Relaxed point defects in Nd4Al2O9 (P21/c)

Each is one defect in a periodic cell, named by the atoms that it adds and removes. Nearby atoms may have rearranged, and its site needn't be the most stable one. Unless it was free, the lattice is the bulk crystal's, which may come from another functional.

Si in place of one Al atom (Al15Nd32O72Si, charge +1), loosely relaxed in r2SCAN:
120
Lattice="-3.977 0 -10.7111 7.76 -10.8979 -0.0006 -7.76 -10.8979 0.0006" pbc="T T T"
O -8.541 -13.816 -10.634
O -0.769 -13.798 -10.521
O -5.193 -13.855 -10.385
O -5.106 -2.92 -10.368
Nd -2.941 -12.257 -9.945
Nd -2.987 -1.317 -9.888
Nd -6.886 -12.219 -9.784
Nd 0.857 -12.236 -9.774
O -4.893 -11 -9.607
O 2.862 -10.964 -9.603
O -8.844 -10.865 -9.577
O -1.08 -10.856 -9.578
O -4.926 -18.972 -9.439
Al -3.246 -18.426 -9.432
O -4.927 -8.084 -9.446
Al -3.25 -7.53 -9.422
Al -6.603 -7.548 -9.327
Al 1.158 -7.544 -9.329
O -3.063 -16.774 -8.857
O -6.785 -16.75 -8.947
O -6.778 -5.858 -8.928
O -3.066 -5.882 -8.836
Nd -1.007 -15.428 -8.698
Nd -1.016 -4.562 -8.674
Nd -4.951 -15.263 -8.481
Nd -4.957 -4.36 -8.445
O -2.769 -13.924 -8.178
O -2.769 -3.038 -8.186
O -2.716 -19.397 -8.066
O -2.72 -8.506 -8.061
O 0.661 -13.954 -8.009
O -7.151 -13.934 -8.031
O -7.05 -8.476 -7.892
O 0.707 -8.467 -7.891
Nd -4.873 -9.805 -7.614
Nd 2.876 -9.787 -7.604
Nd -8.818 -9.976 -7.375
Nd -1.062 -9.98 -7.375
O -6.769 -11.322 -7.223
O 0.998 -11.327 -7.228
O 4.706 -11.327 -7.222
O -3.046 -11.31 -7.147
Al -3.239 -12.996 -6.751
O -4.918 -13.537 -6.677
Al -6.594 -12.976 -6.662
Al -3.218 -2.105 -6.75
O 2.865 -13.532 -6.616
Al 1.185 -12.976 -6.643
O -4.953 -16.433 -6.471
O -0.989 -16.299 -6.493
O -4.948 -5.545 -6.46
O -0.978 -5.41 -6.499
Nd -2.926 -17.681 -6.3
Nd -2.934 -6.795 -6.287
Nd -6.887 -6.81 -6.124
Nd 0.88 -6.826 -6.107
O -4.654 -8.414 -5.691
O 3.1 -8.386 -5.684
O -1.288 -19.235 -5.561
O -1.28 -8.343 -5.553
O -2.646 -2.533 -5.163
O -2.741 -13.458 -5.142
O -7.021 -13.402 -5.017
O 0.681 -13.388 -5.023
Nd -4.852 -14.975 -4.66
Nd 2.912 -14.992 -4.592
Nd -1.041 -15.004 -4.425
Nd -1.033 -4.111 -4.424
O -3.001 -16.373 -4.203
O 0.974 -16.257 -4.25
O -2.972 -5.484 -4.215
O 0.993 -5.352 -4.231
Al -5.143 -8.838 -4.072
Al 2.628 -8.801 -4.056
O -6.819 -8.277 -4.08
O 0.941 -8.278 -4.077
Al -0.74 -19.69 -3.976
Al -0.736 -8.804 -3.968
O -8.675 -10.487 -3.584
O -0.929 -10.492 -3.566
O -4.966 -10.5 -3.498
O 2.827 -10.447 -3.466
Nd -2.88 -11.811 -3.333
Nd 4.853 -11.824 -3.325
Nd -6.889 -11.952 -3.125
Nd 0.924 -11.993 -3.099
O 3.087 -13.321 -2.824
O -4.646 -13.41 -2.674
O -1.235 -13.288 -2.656
O -4.605 -7.866 -2.71
O 3.133 -7.798 -2.699
O -1.197 -2.385 -2.632
O -1.202 -18.762 -2.545
O -1.171 -7.867 -2.531
Nd 0.994 -17.443 -2.261
Nd 0.955 -6.566 -2.262
Nd -2.934 -17.26 -2.017
Nd -2.967 -6.375 -2.016
O -0.897 -15.917 -1.876
O -0.909 -5.023 -1.856
O 2.814 -15.94 -1.802
O 2.783 -4.957 -1.665
Si -5.149 -14.263 -1.368
Al 2.638 -14.253 -1.389
Al -0.713 -14.268 -1.292
O 0.963 -13.714 -1.264
Al -0.701 -3.384 -1.278
O 1.026 -2.912 -1.287
O -2.877 -10.943 -1.148
O 4.89 -10.937 -1.14
O -6.846 -10.845 -1.104
O 0.922 -10.802 -1.109
Nd -4.822 -9.569 -0.931
Nd 2.941 -9.554 -0.935
Nd -1.016 -20.419 -0.759
Nd -1.015 -9.537 -0.755
O 1.201 -18.862 -0.346
O 1.215 -7.936 -0.336
O -3.182 -8.011 -0.2
O 4.596 -8.002 -0.21

Si in place of one Al atom (Al15Nd32O72Si, charge -1), relaxed in r2SCAN:
120
Lattice="-3.977 0 -10.7111 7.76 -10.8979 -0.0006 -7.76 -10.8979 0.0006" pbc="T T T"
O -8.539 -13.824 -10.503
O -0.795 -13.795 -10.523
O -5.157 -13.851 -10.364
O -5.185 -2.963 -10.377
Nd -2.968 -12.264 -9.952
Nd -2.955 -1.367 -9.932
Nd -6.908 -12.251 -9.777
Nd 0.85 -12.237 -9.792
O -4.902 -10.998 -9.605
O 2.862 -10.993 -9.592
O -8.841 -10.867 -9.566
O -1.097 -10.862 -9.585
O -4.931 -8.07 -9.481
Al -3.253 -7.521 -9.451
O -4.939 -18.984 -9.448
Al -3.262 -18.431 -9.422
Al -6.606 -7.536 -9.344
Al 1.148 -7.537 -9.341
O -6.77 -16.716 -9.085
O -6.785 -5.841 -8.977
O -3.068 -5.879 -8.85
O -3.061 -16.782 -8.843
Nd -1.011 -15.426 -8.698
Nd -1.001 -4.559 -8.67
Nd -4.969 -15.278 -8.445
Nd -4.961 -4.362 -8.444
O -2.785 -13.928 -8.178
O -2.784 -3.046 -8.167
O -2.741 -8.5 -8.083
O -2.752 -19.402 -8.044
O -7.116 -13.963 -7.992
O 0.638 -13.948 -8.004
O -7.045 -8.471 -7.917
O 0.704 -8.429 -7.876
Nd -4.883 -9.793 -7.637
Nd 2.87 -9.804 -7.618
Nd -8.819 -9.972 -7.387
Nd -1.077 -9.964 -7.389
O -6.77 -11.33 -7.245
O -3.06 -11.308 -7.161
O 0.975 -11.32 -7.238
O 4.706 -11.315 -7.193
Al -3.235 -12.994 -6.749
Al -3.234 -2.096 -6.746
O -4.909 -13.537 -6.623
O 2.846 -13.515 -6.622
Al -6.584 -12.972 -6.641
Al 1.168 -12.967 -6.646
O -4.928 -16.489 -6.459
O -0.995 -16.301 -6.504
O -4.944 -5.535 -6.46
O -0.977 -5.465 -6.484
Nd -2.893 -17.685 -6.274
Nd -2.94 -6.795 -6.279
Nd -6.889 -6.855 -6.078
Nd 0.923 -6.893 -5.971
O -4.743 -8.395 -5.696
O -1.168 -19.202 -5.633
O 3.083 -8.47 -5.565
O -1.424 -8.451 -5.541
O -2.673 -13.436 -5.163
O -2.667 -2.532 -5.164
O -7.08 -13.355 -5.021
O 0.677 -13.366 -5.022
Nd -4.819 -14.99 -4.588
Nd 2.918 -14.985 -4.577
Nd -1.028 -14.997 -4.418
Nd -1.033 -4.101 -4.428
O 0.975 -16.244 -4.254
O -2.954 -16.381 -4.207
O -2.982 -5.483 -4.218
O 1.004 -5.265 -4.239
Al -5.209 -8.823 -4.062
O 0.784 -8.079 -4.051
Al -0.891 -19.707 -3.961
Si 3.594 -9.008 -4.044
O -6.889 -8.275 -4.045
Al -0.796 -8.779 -3.944
O -8.564 -10.493 -3.465
O -4.96 -10.467 -3.479
O -0.931 -10.472 -3.5
O 2.761 -10.391 -3.477
Nd 4.902 -11.752 -3.359
Nd -2.908 -11.814 -3.337
Nd -6.835 -12.013 -3.069
Nd 0.908 -11.943 -3.114
O -4.655 -13.343 -2.802
O 3.08 -13.27 -2.839
O 3.202 -7.898 -2.815
O -4.648 -7.837 -2.714
O -1.224 -2.395 -2.651
O -1.253 -13.284 -2.649
O -1.163 -18.733 -2.484
O -1.306 -7.903 -2.487
Nd 0.972 -17.459 -2.273
Nd 0.976 -6.589 -2.328
Nd -2.94 -17.262 -1.989
Nd -2.982 -6.359 -2.007
O -0.909 -15.901 -1.871
O -0.923 -5.028 -1.892
O 2.804 -15.898 -1.844
O 2.832 -5.069 -1.811
Al -5.119 -14.286 -1.377
Al 2.634 -14.215 -1.413
Al -0.716 -14.255 -1.287
O 0.957 -13.693 -1.284
Al -0.716 -3.387 -1.29
O 0.968 -2.852 -1.245
O -2.9 -10.956 -1.135
O 4.873 -10.947 -1.14
O -6.824 -10.83 -1.068
O 0.908 -10.813 -1.098
Nd -4.834 -9.562 -0.937
Nd 2.908 -9.568 -0.949
Nd -1.009 -20.462 -0.791
Nd -1.037 -9.559 -0.785
O 1.23 -7.937 -0.357
O 1.215 -18.843 -0.328
O -3.219 -8.004 -0.197
O 4.557 -8.031 -0.203

Si in place of one Al atom (Al15Nd32O72Si, charge +1), loosely relaxed in HSE06:
120
Lattice="-3.977 0 -10.7111 7.76 -10.8979 -0.0006 -7.76 -10.8979 0.0006" pbc="T T T"
O -8.521 -13.847 -10.647
O -0.755 -13.825 -10.514
O -5.197 -13.888 -10.37
O -5.114 -2.951 -10.359
Nd -2.945 -12.233 -9.947
Nd -2.997 -1.289 -9.881
Nd -6.875 -12.237 -9.793
Nd 0.86 -12.246 -9.781
O -4.904 -11.011 -9.621
O 2.856 -10.975 -9.614
O -8.833 -10.882 -9.589
O -1.075 -10.875 -9.589
O -4.926 -18.984 -9.451
O -4.928 -8.098 -9.46
Al -3.25 -18.408 -9.438
Al -3.253 -7.513 -9.429
Al -6.602 -7.533 -9.33
Al 1.159 -7.528 -9.329
O -6.781 -16.74 -8.895
O -6.777 -5.849 -8.88
O -3.067 -16.762 -8.833
O -3.069 -5.873 -8.808
Nd -0.999 -15.399 -8.651
Nd -1.012 -4.544 -8.626
Nd -4.952 -15.263 -8.451
Nd -4.955 -4.358 -8.415
O -2.768 -13.913 -8.18
O -2.768 -3.027 -8.186
O -2.716 -19.385 -8.07
O -2.723 -8.497 -8.066
O -7.154 -13.923 -8.025
O 0.664 -13.942 -8.004
O -7.052 -8.464 -7.89
O 0.71 -8.454 -7.886
Nd -4.873 -9.802 -7.642
Nd 2.872 -9.789 -7.637
Nd -1.067 -9.954 -7.42
Nd -8.821 -9.949 -7.423
O 4.706 -11.32 -7.267
O -6.765 -11.312 -7.25
O -3.052 -11.302 -7.195
O 1.002 -11.316 -7.249
O -4.917 -13.555 -6.663
Al -6.59 -12.96 -6.656
Al -3.24 -12.982 -6.75
Al -3.218 -2.09 -6.746
O 2.867 -13.546 -6.6
Al 1.189 -12.959 -6.634
O -4.945 -16.442 -6.454
O -1 -16.318 -6.48
O -0.986 -5.423 -6.489
O -4.943 -5.557 -6.447
Nd -2.93 -17.699 -6.29
Nd -2.939 -6.812 -6.278
Nd -6.885 -6.786 -6.123
Nd 0.881 -6.802 -6.105
O -4.646 -8.445 -5.703
O 3.111 -8.42 -5.698
O -1.299 -19.262 -5.567
O -1.293 -8.367 -5.56
O -2.628 -2.504 -5.156
O -2.728 -13.434 -5.136
O -7.027 -13.372 -5.006
O 0.672 -13.356 -5.011
Nd -4.856 -14.997 -4.663
Nd 2.907 -15.021 -4.592
Nd -1.035 -14.992 -4.433
Nd -1.028 -4.098 -4.43
O 0.966 -16.246 -4.265
O -2.994 -16.355 -4.215
O -2.964 -5.466 -4.23
O 0.987 -5.343 -4.247
Al -5.146 -8.854 -4.079
Al 2.625 -8.819 -4.065
O -6.82 -8.262 -4.094
O 0.94 -8.264 -4.095
Al -0.738 -19.706 -3.979
Al -0.736 -8.821 -3.971
O -8.669 -10.496 -3.534
O -4.971 -10.51 -3.473
O -0.931 -10.502 -3.522
O 2.824 -10.459 -3.444
Nd -2.866 -11.829 -3.286
Nd 4.855 -11.845 -3.276
Nd -6.891 -11.951 -3.09
Nd 0.922 -11.993 -3.061
O 3.087 -13.333 -2.827
O -4.645 -13.409 -2.68
O -4.607 -7.876 -2.715
O 3.132 -7.808 -2.708
O -1.235 -13.301 -2.649
O -1.194 -2.394 -2.629
O -1.203 -18.772 -2.545
O -1.166 -7.877 -2.531
Nd 0.996 -17.442 -2.296
Nd 0.948 -6.57 -2.289
Nd -2.937 -17.292 -2.064
Nd -2.971 -6.401 -2.065
O -0.895 -15.93 -1.897
O -0.909 -5.036 -1.884
O 2.814 -15.95 -1.847
O 2.774 -4.956 -1.71
Si -5.148 -14.27 -1.379
Al 2.64 -14.269 -1.387
Al -0.709 -14.286 -1.283
O 0.967 -13.704 -1.251
Al -0.697 -3.403 -1.274
O 1.03 -2.906 -1.278
O -2.885 -10.924 -1.13
O 4.882 -10.92 -1.127
O -6.844 -10.834 -1.087
O 0.925 -10.792 -1.092
Nd -4.831 -9.555 -0.924
Nd 2.936 -9.541 -0.93
Nd -1.017 -20.446 -0.755
Nd -1.01 -9.557 -0.757
O 1.207 -18.828 -0.358
O 1.222 -7.906 -0.348
O -3.197 -7.985 -0.206
O 4.586 -7.978 -0.214

Si in place of one Al atom (Al15Nd32O72Si, charge -1), relaxed in HSE06:
120
Lattice="-3.977 0 -10.7111 7.76 -10.8979 -0.0006 -7.76 -10.8979 0.0006" pbc="T T T"
O -8.581 -13.863 -10.617
O -0.838 -13.818 -10.515
O -5.307 -3.064 -10.369
O -5.108 -13.843 -10.307
Nd -2.934 -1.414 -10.087
Nd -2.981 -12.299 -9.993
Nd 0.836 -12.261 -9.804
Nd -6.884 -12.243 -9.793
O -4.905 -10.997 -9.616
O 2.864 -11.035 -9.633
O -8.824 -10.906 -9.591
O -1.093 -10.88 -9.585
O -4.919 -18.993 -9.47
Al -3.246 -18.401 -9.426
O -4.929 -8.087 -9.443
Al -3.256 -7.507 -9.431
Al -6.605 -7.532 -9.316
Al 1.164 -7.534 -9.325
O -6.779 -16.753 -8.847
O -3.088 -16.764 -8.785
O -6.794 -5.856 -8.849
O -3.076 -5.862 -8.821
Nd -1.022 -15.399 -8.637
Nd -1.026 -4.513 -8.649
Nd -4.96 -15.249 -8.402
Nd -4.975 -4.351 -8.434
O -2.772 -2.979 -8.209
O -2.716 -19.395 -8.07
O -2.78 -13.906 -8.15
O -2.716 -8.488 -8.073
O -7.148 -13.928 -8.002
O 0.616 -13.939 -8.001
O -7.059 -8.48 -7.891
O 0.717 -8.476 -7.894
Nd 2.893 -9.822 -7.658
Nd -4.879 -9.811 -7.637
Nd -8.843 -9.973 -7.423
Nd -1.072 -9.962 -7.439
O -6.769 -11.318 -7.238
O 0.991 -11.316 -7.25
O -3.065 -11.283 -7.124
O 4.696 -11.258 -7.053
Al -3.241 -2.073 -6.759
O 2.845 -13.546 -6.653
Al -3.247 -12.976 -6.719
O -4.924 -13.545 -6.611
Al -6.598 -12.961 -6.625
Al 1.171 -12.961 -6.647
O -0.998 -16.335 -6.48
O -4.941 -5.562 -6.456
O -1.009 -5.428 -6.506
O -4.944 -16.443 -6.42
Nd -2.938 -17.705 -6.263
Nd -2.936 -6.809 -6.282
Nd -6.887 -6.797 -6.123
Nd 0.871 -6.795 -6.128
O -4.638 -8.453 -5.703
O 3.1 -8.427 -5.709
O -1.29 -8.359 -5.565
O -1.303 -19.284 -5.546
O -2.7 -2.568 -5.175
O -2.695 -13.436 -5.129
O -7.068 -13.37 -4.988
O 0.693 -13.374 -5.022
Nd -4.87 -15.012 -4.565
Nd 2.92 -15.005 -4.605
Nd -1.022 -14.997 -4.412
Nd -1.057 -4.096 -4.421
O 0.993 -16.259 -4.294
O 0.955 -5.351 -4.276
O -2.977 -16.372 -4.226
O -2.977 -5.489 -4.238
Al -5.134 -8.875 -4.078
Al 2.62 -8.799 -4.064
O -6.808 -8.288 -4.108
O 0.94 -8.231 -4.1
Al -0.728 -19.73 -3.956
Al -0.728 -8.798 -3.971
O -8.692 -10.507 -3.481
O -4.939 -10.52 -3.465
O -0.916 -10.479 -3.525
O 2.803 -10.437 -3.438
Nd -2.869 -11.835 -3.292
Nd 4.835 -11.834 -3.329
Nd 0.895 -12.017 -3.058
Nd -6.85 -12.04 -2.993
O 3.035 -13.318 -2.835
O -4.575 -13.406 -2.676
O -1.174 -13.257 -2.701
O -4.58 -7.885 -2.726
O 3.144 -7.803 -2.706
O -1.399 -2.468 -2.684
O -1.157 -18.776 -2.523
O -1.181 -7.871 -2.531
Nd 1.006 -17.453 -2.305
Nd 0.988 -6.499 -2.277
Nd -2.956 -6.389 -2.068
Nd -2.91 -17.216 -2.047
O -0.782 -15.94 -1.967
O 2.822 -15.939 -1.863
O -0.903 -5.027 -1.905
O 2.752 -4.971 -1.847
Si -4.148 -14.474 -1.408
Al 2.579 -14.266 -1.401
Al -0.861 -14.299 -1.292
O 0.9 -13.721 -1.265
Al -0.775 -3.366 -1.294
O 0.785 -2.591 -1.271
O -2.862 -10.907 -1.121
O 4.858 -10.924 -1.138
O 0.922 -10.791 -1.091
O -6.818 -10.693 -1.105
Nd -4.809 -9.533 -0.919
Nd 2.934 -9.527 -0.945
Nd -1.035 -20.464 -0.779
Nd -1.002 -9.541 -0.766
O 1.209 -7.902 -0.35
O 1.279 -18.753 -0.331
O -3.181 -7.955 -0.202
O 4.565 -7.962 -0.202

Si in place of one Al atom (Al15Nd32O72Si, atomic moments summing to 0.3 μB), relaxed in HSE06:
120
Lattice="-3.977 0 -10.7111 7.76 -10.8979 -0.0006 -7.76 -10.8979 0.0006" pbc="T T T"
O -0.773 -13.825 -10.506
O -5.137 -2.951 -10.374
O -5.147 -13.878 -10.347
Nd -2.955 -12.261 -9.952
Nd -2.996 -1.286 -9.887
Nd -6.871 -12.246 -9.812
Nd 0.849 -12.249 -9.776
O -4.9 -11.008 -9.623
O 2.85 -10.978 -9.614
O -8.827 -10.889 -9.598
O -1.09 -10.892 -9.581
O -4.923 -18.976 -9.427
Al -3.248 -18.405 -9.421
O -4.93 -8.099 -9.445
Al -3.244 -7.514 -9.44
Al -6.603 -7.532 -9.33
Al 1.144 -7.536 -9.303
O -6.783 -5.847 -8.89
O -3.057 -16.759 -8.814
O -3.118 -5.892 -8.76
Nd -0.99 -4.587 -8.69
O -6.706 -16.821 -8.598
Nd -1.001 -15.402 -8.635
Nd -4.937 -15.257 -8.399
Nd -4.952 -4.361 -8.426
O -2.769 -3.039 -8.225
O -2.707 -19.386 -8.061
O -7.127 -13.931 -8.057
O -2.76 -13.903 -8.15
O -2.72 -8.516 -8.083
O 0.66 -13.945 -8.001
O -7.062 -8.463 -7.894
O 0.719 -8.525 -7.885
Nd -4.876 -9.805 -7.642
Nd 2.868 -9.785 -7.632
Nd -8.819 -9.952 -7.429
Nd -1.071 -9.962 -7.411
O -6.768 -11.318 -7.258
O 4.715 -11.332 -7.296
O 1.003 -11.328 -7.241
O -3.069 -11.292 -7.143
Al -3.207 -2.104 -6.776
Al -6.595 -12.97 -6.665
Al -3.247 -12.98 -6.718
O -4.921 -13.551 -6.633
O 2.874 -13.55 -6.619
Al 1.194 -12.968 -6.634
O -0.988 -16.317 -6.467
O -1.014 -5.429 -6.5
O -4.893 -16.427 -6.393
O -4.959 -5.545 -6.442
Nd -2.916 -17.701 -6.259
Nd -2.942 -6.801 -6.308
Nd 0.877 -6.757 -6.186
Nd -6.883 -6.798 -6.114
O -4.675 -8.423 -5.711
O 3.156 -8.446 -5.68
O -1.283 -19.267 -5.559
O -1.311 -8.37 -5.574
O -2.636 -2.493 -5.174
O -2.717 -13.432 -5.111
O -7.071 -13.354 -5.02
O 0.696 -13.371 -5.005
Nd -4.843 -15.029 -4.578
Nd 2.904 -15.01 -4.597
Nd -1.039 -4.093 -4.46
Nd -1.041 -15.002 -4.406
O 0.975 -16.249 -4.259
O 0.946 -5.358 -4.292
O -2.967 -16.361 -4.194
O -2.977 -5.462 -4.237
Al -5.149 -8.834 -4.079
Al 2.626 -8.81 -4.055
O -6.825 -8.254 -4.073
O 0.946 -8.26 -4.112
Al -0.746 -19.691 -3.956
Al -0.727 -8.812 -3.994
O -0.907 -10.5 -3.554
O -8.688 -10.481 -3.524
O -4.966 -10.483 -3.481
O 2.82 -10.45 -3.423
Nd -2.863 -11.804 -3.295
Nd 4.858 -11.845 -3.276
Nd 0.921 -11.991 -3.064
Nd -6.886 -11.935 -3.1
O 3.095 -13.331 -2.823
O -4.692 -13.267 -2.701
O -4.604 -7.864 -2.714
O 3.113 -7.802 -2.679
O -1.247 -13.288 -2.63
O -1.169 -7.874 -2.552
O -1.198 -2.39 -2.639
O -1.199 -18.76 -2.518
Nd 0.989 -17.44 -2.279
Nd 0.944 -6.562 -2.317
Nd -2.967 -6.395 -2.075
Nd -2.964 -17.274 -1.998
O -5.015 -15.736 -2.036
O -0.878 -15.92 -1.908
O -0.91 -5.032 -1.889
O 2.819 -15.951 -1.834
Al 2.642 -14.269 -1.387
Si -5.153 -14.222 -1.448
Al -0.71 -14.285 -1.275
O 0.969 -13.705 -1.267
Al -0.701 -3.397 -1.285
O 1.021 -2.888 -1.274
O -2.872 -10.906 -1.139
O 4.869 -10.941 -1.124
O -6.846 -10.823 -1.089
O 0.923 -10.81 -1.09
Nd -4.824 -9.555 -0.927
Nd 2.931 -9.548 -0.916
Nd -1.048 -20.426 -0.743
Nd -0.99 -9.529 -0.749
O 1.151 -7.954 -0.377
O 1.218 -18.819 -0.34
O 4.642 -8.071 -0.196
O -3.185 -7.981 -0.212
O -4.517 -13.859 -0.005
